Relaxed point defects in SrLaInSeS3 (Pmc21)

Each is one defect in a periodic cell, named by the atoms that it adds and removes. Nearby atoms may have rearranged, and its site needn't be the most stable one. Unless it was free, the lattice is the bulk crystal's, which may come from another functional.

One S vacancy (In8La8S23Se8Sr8, charge +2), relaxed in r2SCAN+rVV10:
55
Lattice="8.3496 -7.357 0 -8.3496 -7.357 0 0 0 -11.6618" pbc="T T T"
Sr -4.212 -6.185 -11.66
Sr 4.214 -6.184 -11.659
S 0.002 -10.928 -10.197
S 0.003 -3.56 -10.19
S -4.119 -10.918 -10.14
S 4.124 -10.919 -10.14
In -2.099 -1.926 -9.602
In 2.096 -1.926 -9.602
In -2.136 -9.202 -9.484
In 2.126 -9.207 -9.484
Se -4.22 -7.455 -8.863
Se -0.008 -7.454 -8.914
Se 4.202 -7.457 -8.865
Se -0.007 -0.129 -8.95
La -0.007 -12.215 -7.627
La -0.004 -4.763 -7.473
La -4.18 -4.792 -7.397
La 4.168 -4.794 -7.396
S -2.097 -2.805 -7.199
S 2.089 -2.807 -7.199
S -2.023 -10.209 -7.097
S 2.011 -10.211 -7.098
S -6.325 -6.293 -6.086
S -2.087 -6.328 -6.145
S 2.084 -6.329 -6.143
S 6.318 -6.297 -6.089
Sr -0.002 -8.379 -5.956
Sr -4.178 -8.513 -5.867
Sr 4.169 -8.515 -5.867
Sr -0.002 -1.141 -5.882
S -4.134 -3.832 -4.326
S 0.002 -3.768 -4.335
S 4.135 -3.833 -4.327
In -2.003 -5.41 -3.767
In 2.007 -5.408 -3.766
In -5.965 -5.727 -3.676
In 5.968 -5.734 -3.675
Se -0.001 -14.564 -3.101
Se 0 -7.355 -3.084
Se -4.005 -7.327 -3.05
Se 4.002 -7.328 -3.048
La -4.18 -9.941 -1.577
La 4.178 -9.943 -1.574
La -0.002 -2.543 -1.598
S -2.007 -11.864 -1.507
S 2.005 -11.862 -1.509
S -2.087 -4.548 -1.354
S 2.084 -4.549 -1.351
La -0.002 -9.803 -1.26
S -6.25 -8.355 -0.322
S 6.253 -8.355 -0.322
S -2.15 -8.324 -0.219
S 2.151 -8.326 -0.219
Sr 0.002 -13.583 -0.087
Sr -0.001 -6.165 -0.023

One S vacancy (In8La8S23Se8Sr8, charge -2), loosely relaxed in r2SCAN+rVV10:
55
Lattice="8.3496 -7.357 0 -8.3496 -7.357 0 0 0 -11.6618" pbc="T T T"
S 0.006 -3.643 -10.154
S -4.17 -10.96 -10.072
S 4.162 -10.966 -10.079
S 0.004 -10.913 -10.139
In -2.091 -1.964 -9.586
In 2.111 -1.951 -9.572
In -2.108 -9.27 -9.515
In 2.122 -9.275 -9.531
Se 0.02 -0.188 -8.993
Se -4.144 -7.475 -8.881
Se 0.01 -7.482 -8.895
Se 4.141 -7.481 -8.893
La 0.007 -12.278 -7.587
La -0.002 -4.817 -7.419
La 4.187 -4.808 -7.354
La -4.177 -4.812 -7.347
S -2.066 -2.823 -7.181
S 2.066 -2.835 -7.164
S -2.038 -10.222 -7.075
S 2.051 -10.215 -7.104
S -6.294 -6.357 -6.256
S 6.308 -6.398 -6.33
S -2.072 -6.381 -6.128
S 2.086 -6.372 -6.129
Sr 0.009 -8.489 -5.89
Sr -4.219 -8.484 -5.823
Sr 4.225 -8.486 -5.843
Sr 0.009 -1.164 -5.833
S -0.021 -3.894 -4.324
S -4.051 -3.703 -4.345
S 3.996 -3.698 -4.321
In 1.559 -12.242 -3.96
In -1.857 -12.545 -3.842
In -2.151 -5.505 -3.71
In 2.117 -5.466 -3.722
Se -8.295 -7.357 -3.082
Se 0.021 -7.435 -3.071
Se -4.148 -7.231 -3.064
Se 4.22 -7.184 -3.085
La 4.16 -9.904 -1.667
La -4.152 -9.888 -1.637
La 0.006 -2.566 -1.63
La -0.002 -9.964 -1.425
S 2.084 -4.553 -1.324
S -2.087 -4.541 -1.325
S 2.096 -11.844 -1.215
S -2.109 -11.824 -1.15
S -6.242 -8.411 -0.295
S -2.085 -8.351 -0.251
S 2.104 -8.362 -0.269
S 6.244 -8.41 -0.298
Sr 0.006 -13.609 -0.116
Sr -4.188 -6.209 -0.041
Sr 0.002 -6.232 -0.047
Sr 4.184 -6.207 -0.036

One Se vacancy (In8La8S24Se7Sr8, charge +2), relaxed in r2SCAN+rVV10:
55
Lattice="8.3496 -7.357 0 -8.3496 -7.357 0 0 0 -11.6618" pbc="T T T"
Sr 0.002 -13.522 -11.576
Sr 0.002 -6.303 -11.65
S -4.186 -10.914 -10.195
S 0.004 -10.939 -10.154
S 4.194 -10.912 -10.196
S 0.005 -3.607 -10.185
In -2.097 -9.279 -9.565
In 2.097 -9.279 -9.564
In -2.087 -1.908 -9.614
In 2.087 -1.909 -9.614
Se -4.211 -7.476 -8.909
Se -0.007 -7.51 -8.874
Se 4.2 -7.476 -8.911
Se -0.006 -0.131 -8.872
La -4.164 -4.806 -7.464
La -0.003 -4.841 -7.45
La 4.16 -4.806 -7.466
La -0.004 -12.156 -7.412
S -2.106 -10.204 -7.167
S 2.1 -10.204 -7.167
S -2.079 -2.834 -7.221
S 2.076 -2.834 -7.221
S -2.083 -6.337 -6.116
S 2.083 -6.336 -6.117
S -6.3 -6.367 -6.03
S 6.3 -6.369 -6.028
Sr -4.176 -8.485 -5.881
Sr 0 -8.524 -5.85
Sr 4.173 -8.484 -5.882
Sr 0 -1.195 -5.923
S 0.002 -11.211 -4.317
S -4.036 -3.696 -4.344
S 4.038 -3.698 -4.344
S 0.002 -3.689 -4.221
In -2.351 -12.55 -3.839
In 2.349 -12.545 -3.839
In -2.037 -5.477 -3.718
In 2.034 -5.472 -3.72
Se -0.004 -7.255 -3.066
Se -4.193 -7.228 -3.081
Se 4.185 -7.227 -3.081
La -4.193 -9.904 -1.578
La 0 -9.918 -1.592
La 4.191 -9.903 -1.576
S -2.06 -11.95 -1.413
S 2.06 -11.949 -1.409
La -0.002 -2.767 -1.403
S -2.125 -4.61 -1.307
S 2.124 -4.609 -1.306
S -6.342 -8.337 -0.399
S 6.346 -8.336 -0.398
S -2.102 -8.4 -0.299
S 2.107 -8.399 -0.298
Sr -4.197 -6.232 -0.027
Sr 4.201 -6.231 -0.027

One Se vacancy (In8La8S24Se7Sr8, charge -2), loosely relaxed in r2SCAN+rVV10:
55
Lattice="8.3496 -7.357 0 -8.3496 -7.357 0 0 0 -11.6618" pbc="T T T"
Sr -0.018 -13.493 -11.617
S -4.223 -10.933 -10.15
S 4.202 -10.909 -10.16
S -0.026 -3.573 -10.202
S -0.029 -10.924 -10.094
In -2.118 -9.275 -9.583
In 2.083 -9.249 -9.566
In -2.1 -1.872 -9.6
In 2.081 -1.892 -9.642
Se -4.181 -7.442 -8.949
Se -0.007 -7.439 -8.895
Se 4.19 -7.426 -8.908
Se -0.008 -0.122 -8.928
La -0.012 -4.791 -7.454
La -0.034 -12.148 -7.365
La -4.179 -4.8 -7.429
La 4.179 -4.797 -7.342
S 2.095 -10.162 -7.176
S -2.122 -10.142 -7.165
S -2.088 -2.798 -7.195
S 2.048 -2.807 -7.228
S -6.275 -6.375 -6.271
S -2.077 -6.327 -6.151
S 2.046 -6.336 -6.131
S 6.275 -6.345 -6.114
Sr -4.21 -8.503 -5.882
Sr -0.007 -1.112 -5.88
Sr -0.014 -8.508 -5.839
Sr 4.177 -8.494 -5.845
S 0.031 -11.06 -4.31
S -4.168 -3.787 -4.315
S 3.982 -3.709 -4.344
S -0.064 -3.627 -4.25
In 2.063 -12.822 -3.742
In -2.108 -5.443 -3.739
In 2.136 -5.409 -3.733
In 6.963 -6.175 -3.442
Se -4.022 -7.324 -3.109
Se 4.14 -7.312 -3.065
Se 0.02 -7.173 -3.087
La -4.155 -9.957 -1.697
La -0.024 -9.905 -1.652
La 4.126 -9.909 -1.607
La -0.029 -2.639 -1.524
S -2.075 -11.917 -1.375
S 2.04 -11.853 -1.25
S -2.117 -4.554 -1.316
S 2.059 -4.553 -1.294
S -6.316 -8.326 -0.456
S 6.29 -8.328 -0.383
S -2.111 -8.385 -0.316
S 2.074 -8.348 -0.292
Sr -4.205 -6.223 -0.081
Sr -0.027 -6.252 -0.023
Sr 4.177 -6.2 -0.047

One Sr vacancy (In8La8S24Se8Sr7, charge -2), relaxed in r2SCAN+rVV10:
55
Lattice="8.3496 -7.357 0 -8.3496 -7.357 0 0 0 -11.6618" pbc="T T T"
S 0.007 -10.861 -10.162
S -4.156 -10.946 -10.117
S 4.17 -10.945 -10.117
S 0.008 -3.598 -10.149
In -2.063 -9.277 -9.591
In 2.069 -9.281 -9.592
In -2.06 -1.86 -9.591
In 2.059 -1.866 -9.595
Se -4.154 -7.466 -8.88
Se 4.151 -7.464 -8.881
Se -0.003 -7.423 -8.9
Se -0.002 -0.124 -8.941
La 0.001 -12.193 -7.521
La -4.177 -4.796 -7.415
La 0 -4.797 -7.421
La 4.176 -4.796 -7.416
S -2.072 -10.175 -7.174
S 2.072 -10.175 -7.175
S -2.089 -2.813 -7.193
S 2.091 -2.812 -7.195
S -6.262 -6.334 -6.135
S -2.076 -6.349 -6.119
S 2.082 -6.35 -6.12
S 6.269 -6.332 -6.136
Sr -4.174 -8.502 -5.868
Sr 4.179 -8.501 -5.869
Sr 0.004 -1.139 -5.89
Sr 0.003 -8.513 -5.849
S -4.144 -3.783 -4.366
S 4.155 -3.783 -4.37
S 0.006 -11.139 -4.334
S 0.007 -3.777 -4.31
In -2.037 -12.817 -3.716
In 2.048 -12.81 -3.716
In -2.053 -5.449 -3.723
In 2.066 -5.443 -3.727
Se 0.002 -14.624 -3.112
Se 0.002 -7.301 -3.058
Se -4.171 -7.24 -3.092
Se 4.171 -7.242 -3.093
La -4.166 -9.919 -1.638
La 4.17 -9.917 -1.628
La 0.003 -10.043 -1.489
La 0.002 -2.44 -1.5
S -2.12 -11.884 -1.371
S 2.125 -11.886 -1.366
S -2.087 -4.54 -1.346
S 2.093 -4.54 -1.346
S -6.195 -8.401 -0.314
S 6.209 -8.399 -0.312
S -2.1 -8.346 -0.3
S 2.11 -8.345 -0.298
Sr 0.005 -6.214 -0.056
Sr -4.264 -6.203 -0.009
Sr 4.276 -6.203 -0.01

One Sr vacancy (In8La8S24Se8Sr7, charge -1, atomic moments summing to 0.6 μB), relaxed in r2SCAN+rVV10:
55
Lattice="8.3496 -7.357 0 -8.3496 -7.357 0 0 0 -11.6618" pbc="T T T"
S 0.008 -10.882 -10.166
S 0.01 -3.595 -10.156
S -4.146 -10.952 -10.115
S 4.162 -10.949 -10.12
In -2.066 -9.283 -9.592
In 2.085 -9.277 -9.594
In -2.09 -1.904 -9.608
In 2.091 -1.906 -9.607
Se -0.007 -0.098 -8.991
Se -4.173 -7.465 -8.878
Se 4.162 -7.469 -8.885
Se -0.002 -7.44 -8.894
La -0.002 -12.145 -7.494
La -4.172 -4.793 -7.405
La -0.002 -4.8 -7.429
La 4.171 -4.793 -7.407
S -2.083 -10.165 -7.175
S 2.08 -10.166 -7.179
S -2.073 -2.795 -7.193
S 2.074 -2.795 -7.192
S 6.284 -6.352 -6.157
S -6.29 -6.349 -6.152
S -2.073 -6.345 -6.12
S 2.076 -6.344 -6.121
Sr -4.175 -8.494 -5.865
Sr 4.175 -8.495 -5.87
Sr 0.001 -8.509 -5.845
Sr 0.003 -1.148 -5.841
S -4.155 -3.786 -4.378
S 4.161 -3.782 -4.38
S 0.01 -11.151 -4.341
S 0.005 -3.784 -4.301
In -2.044 -12.794 -3.73
In 2.061 -12.807 -3.715
In -2.062 -5.457 -3.721
In 2.069 -5.444 -3.726
Se -0.011 -14.599 -3.081
Se -0.001 -7.292 -3.051
Se -4.185 -7.248 -3.088
Se 4.182 -7.241 -3.09
La -4.17 -9.92 -1.624
La 4.181 -9.927 -1.63
La 0.005 -10.035 -1.495
La 0.005 -2.464 -1.502
S -2.112 -11.876 -1.374
S 2.122 -11.879 -1.367
S -2.084 -4.547 -1.343
S 2.096 -4.545 -1.342
S -6.217 -8.386 -0.3
S 6.232 -8.386 -0.304
S -2.105 -8.345 -0.292
S 2.123 -8.349 -0.303
Sr -4.266 -6.203 -0.014
Sr 0.008 -6.222 -0.047
Sr 4.283 -6.2 -0.016

One La vacancy (In8La7S24Se8Sr8, charge -3), relaxed in r2SCAN+rVV10:
55
Lattice="8.3496 -7.357 0 -8.3496 -7.357 0 0 0 -11.6618" pbc="T T T"
Sr 0.003 -13.549 -11.627
S 0.003 -10.837 -10.334
S -4.221 -10.917 -10.192
S 4.228 -10.916 -10.191
S 0.006 -3.665 -10.176
In -2.044 -9.333 -9.551
In 2.047 -9.337 -9.553
In -2.019 -1.892 -9.552
In 2.023 -1.893 -9.552
Se -4.223 -7.449 -8.928
Se -0.003 -7.429 -8.911
Se 4.219 -7.449 -8.93
Se -0.002 -0.173 -8.915
La -4.3 -4.816 -7.432
La 0.002 -4.807 -7.409
La 4.301 -4.816 -7.434
S -2.132 -10.152 -7.194
S 2.132 -10.153 -7.196
S -2.105 -2.864 -7.173
S 2.105 -2.861 -7.173
S -6.205 -6.368 -6.063
S -2.084 -6.352 -6.134
S 2.093 -6.352 -6.134
S 6.211 -6.369 -6.064
Sr 0.003 -8.668 -5.931
Sr -4.174 -8.498 -5.862
Sr 4.179 -8.498 -5.863
Sr 0.003 -1 -5.947
S -4.14 -3.754 -4.296
S 4.15 -3.755 -4.3
S 0.006 -3.741 -4.334
S 0.005 -11.081 -4.142
In -2.05 -12.78 -3.778
In 2.056 -12.773 -3.78
In -2.075 -5.451 -3.765
In 2.083 -5.448 -3.767
Se -0.001 -7.251 -3.101
Se -0.001 -14.615 -3.049
Se -4.13 -7.267 -3.039
Se 4.128 -7.269 -3.039
La -4.168 -9.913 -1.585
La 4.167 -9.914 -1.58
La 0 -2.547 -1.609
La 0.002 -9.896 -1.513
S -2.102 -11.926 -1.352
S -2.075 -4.546 -1.362
S 2.076 -4.547 -1.364
S 2.104 -11.928 -1.35
S -6.262 -8.378 -0.326
S 6.268 -8.378 -0.326
S -2.124 -8.343 -0.265
S 2.129 -8.339 -0.264
Sr -4.177 -6.205 -0.026
Sr 0.001 -6.226 -0.04
Sr 4.181 -6.203 -0.026

One In vacancy (In7La8S24Se8Sr8, charge -3), relaxed in r2SCAN+rVV10:
55
Lattice="8.3496 -7.357 0 -8.3496 -7.357 0 0 0 -11.6618" pbc="T T T"
S -4.206 -10.955 -10.146
S 0.008 -10.971 -10.074
S 4.174 -10.968 -10.081
S 0.035 -3.596 -10.145
In -2.079 -9.287 -9.577
In 2.086 -9.329 -9.584
In -2.091 -1.926 -9.576
In 2.089 -1.864 -9.569
Se -4.154 -7.457 -8.94
Se 0.018 -7.457 -8.899
Se 4.154 -7.458 -8.902
Se -0.026 -0.101 -8.937
La 0.002 -4.798 -7.43
La 4.174 -4.8 -7.433
La 0.045 -12.169 -7.283
La -4.221 -4.813 -7.295
S -2.123 -10.145 -7.2
S -2.053 -2.789 -7.199
S 2.088 -2.809 -7.181
S 2.089 -10.119 -7.129
S 2.091 -6.354 -6.152
S 6.241 -6.351 -6.149
S -6.257 -6.303 -6.144
S -2.065 -6.348 -6.15
Sr -4.218 -8.458 -5.837
Sr -0.042 -8.486 -5.837
Sr 4.22 -8.489 -5.835
Sr 0.044 -1.1 -5.838
S -0.317 -10.99 -4.337
S 0.057 -3.805 -4.347
S 4.123 -3.807 -4.346
S -3.849 -3.628 -4.329
In -2.087 -12.805 -3.731
In -2.085 -5.442 -3.732
In 2.091 -5.443 -3.742
Se -3.929 -7.389 -3.063
Se 8.11 -7.382 -3.064
Se 0.062 -7.221 -3.06
Se 4.109 -7.225 -3.057
La 0.046 -9.989 -1.672
La 4.127 -9.993 -1.662
La -4.14 -9.905 -1.624
La -0.041 -2.546 -1.627
S 2.084 -11.874 -1.385
S -2.108 -11.918 -1.299
S -2.067 -4.563 -1.295
S 2.083 -4.515 -1.34
S -6.263 -8.38 -0.319
S -2.048 -8.403 -0.267
S 2.086 -8.37 -0.284
S 6.223 -8.4 -0.269
Sr 0.041 -13.565 -0.102
Sr -4.216 -6.211 -0.109
Sr 0.014 -6.229 -0.028
Sr 4.157 -6.227 -0.03

One In vacancy (In7La8S24Se8Sr8, charge -2, atomic moments summing to 0.6 μB), relaxed in r2SCAN+rVV10:
55
Lattice="8.3496 -7.357 0 -8.3496 -7.357 0 0 0 -11.6618" pbc="T T T"
S -4.203 -10.941 -10.163
S 0.033 -3.588 -10.159
S 0.014 -10.974 -10.083
S 4.177 -10.971 -10.087
In -2.071 -9.287 -9.575
In 2.089 -9.335 -9.588
In -2.096 -1.929 -9.572
In 2.09 -1.876 -9.574
Se -4.181 -7.45 -8.912
Se 0.023 -7.463 -8.899
Se 4.15 -7.463 -8.906
Se -0.002 -0.097 -8.91
La 0.006 -4.801 -7.445
La 4.164 -4.801 -7.449
La 0.029 -12.152 -7.285
La -4.209 -4.798 -7.288
S -2.122 -10.153 -7.204
S -2.06 -2.8 -7.197
S 2.086 -2.813 -7.183
S 2.086 -10.133 -7.13
S 2.087 -6.347 -6.15
S 6.235 -6.343 -6.152
S -6.266 -6.364 -6.088
S -2.063 -6.341 -6.149
Sr -4.198 -8.477 -5.831
Sr -0.038 -8.481 -5.846
Sr 4.207 -8.482 -5.846
Sr 0.018 -1.125 -5.836
S -0.286 -11.005 -4.356
S 0.062 -3.791 -4.332
S 4.108 -3.791 -4.341
S -3.884 -3.644 -4.344
In -2.127 -12.736 -3.76
In -2.063 -5.401 -3.748
In 2.089 -5.439 -3.746
Se -3.891 -7.37 -3.058
Se 8.046 -7.359 -3.055
Se 0.053 -7.226 -3.061
Se 4.121 -7.227 -3.062
La 0.046 -9.99 -1.685
La 4.135 -9.994 -1.669
La -4.144 -9.911 -1.595
La -0.023 -2.567 -1.59
S 2.088 -11.906 -1.41
S -2.106 -11.908 -1.306
S -2.062 -4.559 -1.3
S 2.091 -4.53 -1.335
S -6.261 -8.364 -0.33
S -2.048 -8.398 -0.262
S 2.092 -8.389 -0.297
S 6.243 -8.395 -0.269
Sr 0.036 -13.557 -0.076
Sr -4.201 -6.208 -0.087
Sr 0.022 -6.242 -0.028
Sr 4.164 -6.236 -0.033

One interstitial S atom (In8La8S25Se8Sr8, charge -2), loosely relaxed in r2SCAN+rVV10:
57
Lattice="8.3496 -7.357 0 -8.3496 -7.357 0 0 0 -11.6618" pbc="T T T"
Sr 0.072 -13.495 -11.623
Sr -4.251 -6.133 -11.618
S -0.377 -10.797 -10.266
S -3.793 -3.443 -10.269
S -4.235 -10.923 -10.203
S 0.05 -3.564 -10.208
In 2.088 -9.918 -9.799
In -2.123 -9.121 -9.551
In 6.298 -9.124 -9.56
In 2.086 -1.952 -9.612
S 2.081 -12.602 -9.547
Se -4.123 -7.585 -8.888
Se -0.082 -7.352 -8.912
Se 4.266 -7.342 -8.907
Se -0.055 -0.235 -8.888
La 0.077 -12.168 -7.576
La -4.251 -4.806 -7.569
La -0.032 -4.774 -7.476
La 4.211 -4.769 -7.469
S 2.086 -10.033 -7.269
S -2.054 -10.188 -7.168
S -2.118 -2.833 -7.171
S 2.086 -2.809 -7.182
S -6.259 -6.342 -6.106
S -2.12 -6.32 -6.128
S 2.09 -6.296 -6.139
S 6.302 -6.324 -6.124
Sr -4.164 -8.498 -5.853
Sr -0.009 -8.456 -5.924
Sr 4.189 -8.456 -5.923
Sr -0.006 -1.14 -5.852
S 0.027 -11.071 -4.335
S -4.196 -3.715 -4.337
S -0.007 -3.737 -4.318
S 4.19 -3.737 -4.317
In -2.045 -12.762 -3.774
In 2.089 -12.744 -3.768
In -2.127 -5.405 -3.772
In 2.091 -5.394 -3.779
Se 0.031 -14.556 -3.073
Se -4.206 -7.2 -3.071
Se 0.012 -7.216 -3.099
Se 4.156 -7.22 -3.095
La -4.178 -9.871 -1.583
La -0.045 -9.851 -1.629
La 4.212 -9.852 -1.62
La -0.004 -2.51 -1.587
S -2.089 -11.88 -1.391
S 2.083 -11.799 -1.389
S -2.091 -4.521 -1.388
S 2.081 -4.539 -1.38
S -2.147 -8.263 -0.37
S 6.318 -8.255 -0.369
S -6.262 -8.341 -0.331
S 2.082 -8.431 -0.186
Sr -0.011 -6.197 -0.024
Sr 4.176 -6.194 -0.021

One interstitial S atom (In8La8S25Se8Sr8, charge -1, atomic moments summing to 0.7 μB), loosely relaxed in r2SCAN+rVV10:
57
Lattice="8.3496 -7.357 0 -8.3496 -7.357 0 0 0 -11.6618" pbc="T T T"
Sr 0.055 -13.5 -11.644
Sr -4.251 -6.157 -11.635
S -4.192 -10.958 -10.187
S 4.245 -10.785 -10.237
S -0.123 -10.745 -10.248
S 0.014 -3.577 -10.185
In -2.082 -9.237 -9.605
In 2.076 -9.176 -9.588
In 2.118 -1.959 -9.613
In -2.086 -1.891 -9.607
S 2.057 -12.843 -9.495
Se -4.049 -7.599 -8.904
Se 0.014 -7.382 -8.924
Se 4.184 -7.404 -8.927
Se -0.049 -0.206 -8.902
La 0.067 -12.154 -7.551
La -4.245 -4.826 -7.555
La -0.018 -4.77 -7.432
La 4.206 -4.774 -7.434
S -2.053 -10.193 -7.19
S 2.092 -10.095 -7.207
S -2.118 -2.823 -7.212
S 2.093 -2.803 -7.19
S -2.105 -6.33 -6.152
S 6.294 -6.336 -6.15
S -6.263 -6.343 -6.103
S 2.095 -6.314 -6.14
Sr -4.155 -8.492 -5.859
Sr -0.009 -8.481 -5.896
Sr 4.191 -8.482 -5.894
Sr -0.005 -1.132 -5.857
S 0.015 -11.093 -4.337
S -4.178 -3.731 -4.341
S -0.011 -3.746 -4.34
S 4.189 -3.749 -4.344
In -2.049 -12.759 -3.78
In 2.092 -12.755 -3.761
In -2.126 -5.408 -3.774
In 2.09 -5.416 -3.769
Se 0.006 -14.569 -3.07
Se -4.196 -7.21 -3.075
Se -0.015 -7.204 -3.11
Se 4.186 -7.213 -3.106
La -4.174 -9.872 -1.612
La -0.026 -9.85 -1.623
La 4.177 -9.859 -1.625
La -0.013 -2.519 -1.611
S -2.081 -11.863 -1.376
S 2.079 -11.822 -1.39
S -2.111 -4.504 -1.371
S 2.082 -4.515 -1.385
S -2.128 -8.293 -0.362
S -6.267 -8.37 -0.32
S 2.083 -8.311 -0.324
S 6.289 -8.305 -0.335
Sr -0.027 -6.177 -0.061
Sr 4.185 -6.181 -0.062

One interstitial Se atom (In8La8S24Se9Sr8, charge -2), loosely relaxed in r2SCAN+rVV10:
57
Lattice="8.3496 -7.357 0 -8.3496 -7.357 0 0 0 -11.6618" pbc="T T T"
S -4.111 -11.003 -10.16
S 0.044 -10.99 -10.196
S 4.222 -10.982 -10.183
S 0.075 -3.628 -10.184
In -2.035 -9.321 -9.601
In 2.104 -9.315 -9.624
In -2.031 -1.962 -9.618
In 2.193 -1.974 -9.633
Se 4.223 -7.521 -8.957
Se 0.063 -0.168 -8.974
Se -4.101 -7.523 -8.921
Se 0.034 -7.513 -8.924
La 0.079 -12.241 -7.508
La -4.135 -4.863 -7.454
La 0.063 -4.851 -7.452
La 4.205 -4.882 -7.452
S -2.028 -10.278 -7.243
S 2.124 -10.216 -7.231
S 2.155 -2.858 -7.222
S -2.035 -2.847 -7.238
S -6.154 -6.465 -6.234
S 2.087 -6.453 -6.224
S -2.037 -6.358 -6.182
S 6.323 -6.419 -6.168
Sr 4.205 -8.548 -5.91
Sr 0.078 -1.186 -5.905
Sr -4.024 -8.603 -5.788
Sr -0.048 -8.559 -5.809
Se 0.226 -11.334 -4.457
S 4.068 -4.009 -4.453
S -4.05 -3.775 -4.379
S 0.023 -3.778 -4.385
In -6.132 -5.496 -3.78
In -2.006 -5.454 -3.786
In 2.138 -5.487 -3.785
In 6.274 -5.549 -3.755
S -2.034 -9.28 -3.652
Se -8.328 -7.358 -3.106
Se 4.231 -7.356 -3.105
Se -4.237 -7.109 -3.103
Se 0.199 -7.097 -3.095
La -4.002 -9.897 -1.813
La -0.062 -9.879 -1.744
La 4.198 -9.968 -1.625
La 0.085 -2.606 -1.635
S -2.042 -12.013 -1.363
S -2.034 -4.571 -1.365
S 2.199 -4.506 -1.369
S 2.1 -11.86 -1.34
S -6.173 -8.399 -0.342
S -2.043 -8.357 -0.264
S 2.123 -8.386 -0.331
S 6.318 -8.428 -0.321
Sr 0.076 -13.608 -0.106
Sr 4.214 -6.241 -0.079
Sr -4.148 -6.231 -0.044
Sr 0.081 -6.221 -0.047

One interstitial Se atom (In8La8S24Se9Sr8, charge -1, atomic moments summing to 0.7 μB), relaxed in r2SCAN+rVV10:
57
Lattice="8.3496 -7.357 0 -8.3496 -7.357 0 0 0 -11.6618" pbc="T T T"
S -4.109 -10.993 -10.181
S 0.049 -10.984 -10.216
S 4.224 -10.979 -10.187
S 0.072 -3.62 -10.195
In -2.038 -9.317 -9.608
In 2.113 -9.309 -9.618
In -2.029 -1.953 -9.616
In 2.186 -1.973 -9.631
Se 4.221 -7.523 -8.953
Se 0.07 -0.161 -8.966
Se -4.113 -7.513 -8.914
Se 0.034 -7.508 -8.932
La 0.054 -12.229 -7.515
La -4.13 -4.853 -7.458
La 4.213 -4.874 -7.464
La 0.059 -4.846 -7.469
S -2.03 -10.255 -7.248
S 2.116 -10.225 -7.23
S -2.037 -2.853 -7.234
S 2.153 -2.862 -7.225
S -6.178 -6.428 -6.191
S -2.035 -6.351 -6.17
S 2.105 -6.427 -6.217
S 6.312 -6.43 -6.178
Sr 4.2 -8.555 -5.914
Sr -0.015 -8.524 -5.854
Sr 0.07 -1.185 -5.915
Sr -4.052 -8.592 -5.829
Se 0.122 -11.276 -4.43
S 4.093 -3.99 -4.431
S -4.084 -3.797 -4.37
S 0.036 -3.767 -4.378
In 6.253 -5.61 -3.752
In -6.142 -5.514 -3.777
In 2.125 -5.471 -3.795
In -1.989 -5.417 -3.795
S -2.019 -9.266 -3.68
Se 4.219 -7.358 -3.109
Se -8.289 -7.338 -3.112
Se -4.148 -7.184 -3.087
Se 0.187 -7.123 -3.091
La -4.042 -9.943 -1.746
La -0.019 -9.888 -1.676
La 4.214 -9.972 -1.613
La 0.088 -2.601 -1.618
S -2.036 -12.004 -1.379
S 2.115 -11.909 -1.382
S -2.026 -4.572 -1.371
S 2.184 -4.532 -1.369
S -6.168 -8.401 -0.342
S -2.046 -8.372 -0.285
S 2.136 -8.395 -0.332
S 6.32 -8.422 -0.329
Sr 0.072 -13.617 -0.095
Sr 4.222 -6.248 -0.07
Sr -4.131 -6.24 -0.037
Sr 0.079 -6.229 -0.046

One interstitial Sr atom (In8La8S24Se8Sr9, charge +2), loosely relaxed in r2SCAN+rVV10:
57
Lattice="8.3496 -7.357 0 -8.3496 -7.357 0 0 0 -11.6618" pbc="T T T"
Sr -2.009 -10.722 -10.27
S -3.968 -3.586 -10.208
S -0.115 -3.592 -10.209
S 3.609 -3.925 -10.082
S 0.704 -11.33 -10.041
In 2.393 -9.407 -9.636
In 1.865 -2.05 -9.641
In -2.043 -1.862 -9.606
Se 4.242 -7.468 -8.919
Se -4.52 -7.281 -8.931
Se 0.392 -7.283 -8.929
Se -0.006 -0.115 -8.916
In -2.065 -7.753 -8.762
S -2.057 -9.999 -7.451
La 4.118 -4.79 -7.363
La -4.171 -4.664 -7.405
La 0.051 -4.668 -7.404
La 0.127 -12.148 -7.334
S -2.058 -2.772 -7.181
S 2.095 -2.725 -7.154
S 2.15 -10.074 -7.141
S -2.058 -6.402 -6.321
S 6.294 -6.272 -6.19
S -6.196 -6.326 -6.102
S 2.096 -6.32 -6.113
Sr 4.245 -8.451 -5.865
Sr -0.005 -1.104 -5.869
Sr -4.181 -8.491 -5.837
Sr 0.074 -8.482 -5.85
S -4.067 -11.099 -4.364
S -0.031 -11.098 -4.369
S -4.075 -3.778 -4.384
S -0.024 -3.783 -4.388
In -2.052 -12.823 -3.764
In 2.154 -12.781 -3.77
In -2.049 -5.4 -3.774
In 2.114 -5.415 -3.782
Se 0.026 -14.559 -3.109
Se -4.082 -7.221 -3.103
Se -0.015 -7.213 -3.112
Se 4.221 -7.199 -3.104
La -4.154 -9.871 -1.705
La 0.055 -9.859 -1.738
La 4.243 -9.882 -1.653
La 0.004 -2.534 -1.659
S 2.126 -11.847 -1.453
S 2.116 -4.499 -1.456
S -2.052 -4.528 -1.381
S -2.04 -11.865 -1.267
S 6.305 -8.327 -0.357
S -6.197 -8.423 -0.331
S 2.094 -8.426 -0.328
Sr 0.143 -13.655 -0.104
S -2.052 -8.362 -0.133
Sr 4.113 -6.293 -0.104
Sr -4.162 -6.185 -0.111
Sr 0.058 -6.191 -0.112
